Relaxed structures: Im-3m Ta(110) on I4/mmm Ba2ZnN2(110)

10 cells of Ta(110) on 2 of Ba2ZnN2(110), with [3-3-1] along [1-1-1]; the film is strained by −0.1% and −1.2% in the plane and +0.7% along its normal. The learned potential PET-MAD placed the film on the substrate, for up to three pairs of terminations. DFT then relaxed up to 6 Å on each side of the interface, with the rest of the substrate held and the rest of the film rigid, and the same atoms of each slab alone.

The interface (Ba32N32Ta50Zn16), relaxed in r2SCAN+rVV10:
130
Lattice="2.9315 6.4571 0 -8.7945 6.4571 0 0 0 46.08" pbc="T T F"
Ba 0 2.092 6.684
Ba -2.93 4.366 6.684
Zn -5.873 6.453 6.711
Zn -0.01 6.453 6.711
Ba -2.931 8.55 6.684
Ba -5.862 10.823 6.684
N -5.887 4.637 6.827
N -0.024 4.637 6.827
N -5.868 8.268 6.824
N -0.005 8.268 6.824
N -0.006 1.819 9.501
N -2.942 4.638 9.502
Zn -2.937 6.457 9.507
Zn 2.926 6.457 9.507
N -2.938 8.277 9.501
N -5.874 11.095 9.502
Ba -5.866 4.459 9.598
Ba -0.003 4.459 9.598
Ba -5.864 8.46 9.596
Ba -0.001 8.46 9.596
Ba 0 2.006 12.514
Ba -2.931 4.451 12.514
N -5.863 4.633 12.514
N 0 4.633 12.514
Zn -5.863 6.457 12.514
Zn 0 6.457 12.514
N -5.863 8.281 12.514
N 0 8.281 12.514
Ba -2.931 8.463 12.514
Ba -5.863 10.908 12.514
Zn 0 0 15.446
N 0 1.824 15.446
Ba -5.863 4.451 15.446
Ba 0 4.451 15.446
N -2.931 4.633 15.446
Zn -2.931 6.457 15.446
N -2.931 8.281 15.446
Ba -5.863 8.463 15.446
Ba 0 8.463 15.446
N -5.863 11.09 15.446
Ba 0 2.006 18.378
Ba -2.931 4.451 18.378
N -5.863 4.633 18.378
N 0 4.633 18.378
Zn -5.863 6.457 18.378
Zn 0 6.457 18.378
N -5.863 8.281 18.378
N 0 8.281 18.378
Ba -2.931 8.463 18.378
Ba -5.863 10.908 18.378
Zn 0 0 21.309
N 0 1.824 21.309
Ba -5.863 4.451 21.309
Ba 0 4.451 21.309
N -2.931 4.633 21.309
Zn -2.931 6.457 21.309
N -2.931 8.281 21.309
Ba -5.863 8.463 21.309
Ba 0 8.463 21.309
N -5.863 11.09 21.309
Ba 0.021 1.944 24.099
Ba -2.925 8.429 24.107
Ba -5.869 10.991 24.149
Ba -2.941 4.476 24.242
N -5.841 4.642 24.225
Zn -0.013 6.401 24.238
Zn -5.836 6.487 24.245
N -5.831 8.329 24.241
N -0.008 4.564 24.279
N 0.022 8.242 24.253
Ba -5.766 4.537 27.022
Ba -0.356 4.264 27.124
Ba 0.04 8.055 27.063
Ba -5.819 8.563 27.054
Zn -8.569 6.386 27.544
N -3.091 4.223 27.706
Zn -3.003 6.394 27.676
N -0.75 1.174 28.913
N -4.06 9.41 29.048
N 1.406 3.473 29.183
Ta -3.287 4.455 29.639
Ta 1.813 5.734 29.955
Ta -4.513 7.08 30.03
Ta -6.562 5.243 30.099
Ta -7.809 7.774 30.061
Ta -2.136 1.898 30.234
Ta -1.32 6.455 30.156
Ta -2.45 9.031 30.211
Ta -5.655 9.724 30.243
Ta -0.208 3.91 30.362
Ta -4.945 4.846 32.351
Ta -2.899 6.814 32.432
Ta -6.106 7.451 32.389
Ta -5.227 11.962 32.37
Ta -0.541 1.627 32.483
Ta -1.795 4.226 32.521
Ta 0.33 6.144 32.46
Ta -0.839 8.685 32.503
Ta -4.028 9.379 32.548
Ta 1.489 3.576 32.573
Ta -2.15 1.961 34.799
Ta -0.098 3.898 34.799
Ta -3.323 4.543 34.799
Ta -6.548 5.189 34.799
Ta 1.954 5.835 34.799
Ta -1.271 6.481 34.799
Ta -4.495 7.126 34.799
Ta -7.72 7.772 34.799
Ta -2.443 9.063 34.799
Ta -5.668 9.709 34.799
Ta -0.538 1.641 37.174
Ta 1.514 3.578 37.174
Ta -1.711 4.224 37.174
Ta -4.935 4.869 37.174
Ta 0.341 6.161 37.174
Ta -2.883 6.806 37.174
Ta -6.108 7.452 37.174
Ta -0.831 8.744 37.174
Ta -4.056 9.389 37.174
Ta -5.228 11.972 37.174
Ta -2.153 1.964 39.395
Ta -0.101 3.901 39.395
Ta -3.326 4.547 39.395
Ta -6.55 5.192 39.395
Ta 1.951 5.838 39.395
Ta -1.273 6.484 39.395
Ta -4.498 7.13 39.395
Ta -7.723 7.775 39.395
Ta -2.446 9.067 39.395
Ta -5.671 9.712 39.395

The strained slab of Im-3m Ta(110) alone (Ta50), relaxed in r2SCAN+rVV10:
50
Lattice="2.9315 6.4571 0 -8.7945 6.4571 0 0 0 22.4" pbc="T T F"
Ta -2.164 1.945 6.614
Ta -0.112 3.882 6.614
Ta -3.337 4.529 6.614
Ta -6.562 5.174 6.614
Ta 1.94 5.82 6.614
Ta -1.285 6.465 6.614
Ta -4.509 7.111 6.614
Ta -7.734 7.757 6.614
Ta -2.457 9.048 6.614
Ta -5.682 9.694 6.614
Ta -0.553 1.623 8.869
Ta 1.5 3.559 8.87
Ta -1.725 4.205 8.869
Ta -4.95 4.851 8.869
Ta 0.327 6.142 8.869
Ta -2.898 6.788 8.87
Ta -6.122 7.434 8.869
Ta -0.846 8.725 8.87
Ta -4.07 9.371 8.869
Ta -5.243 11.954 8.869
Ta -2.165 1.945 11.201
Ta -0.113 3.882 11.201
Ta -3.337 4.528 11.201
Ta -6.562 5.173 11.201
Ta 1.939 5.819 11.201
Ta -1.285 6.465 11.201
Ta -4.51 7.111 11.201
Ta -7.735 7.756 11.201
Ta -2.458 9.048 11.201
Ta -5.683 9.693 11.201
Ta -0.552 1.625 13.577
Ta 1.5 3.562 13.577
Ta -1.725 4.208 13.577
Ta -4.95 4.854 13.577
Ta 0.327 6.145 13.577
Ta -2.898 6.791 13.577
Ta -6.122 7.436 13.577
Ta -0.846 8.728 13.577
Ta -4.07 9.374 13.577
Ta -5.243 11.957 13.577
Ta -2.167 1.948 15.798
Ta -0.115 3.885 15.798
Ta -3.34 4.531 15.798
Ta -6.565 5.177 15.798
Ta 1.937 5.823 15.798
Ta -1.288 6.468 15.798
Ta -4.513 7.114 15.798
Ta -7.737 7.76 15.798
Ta -2.461 9.051 15.798
Ta -5.685 9.697 15.798
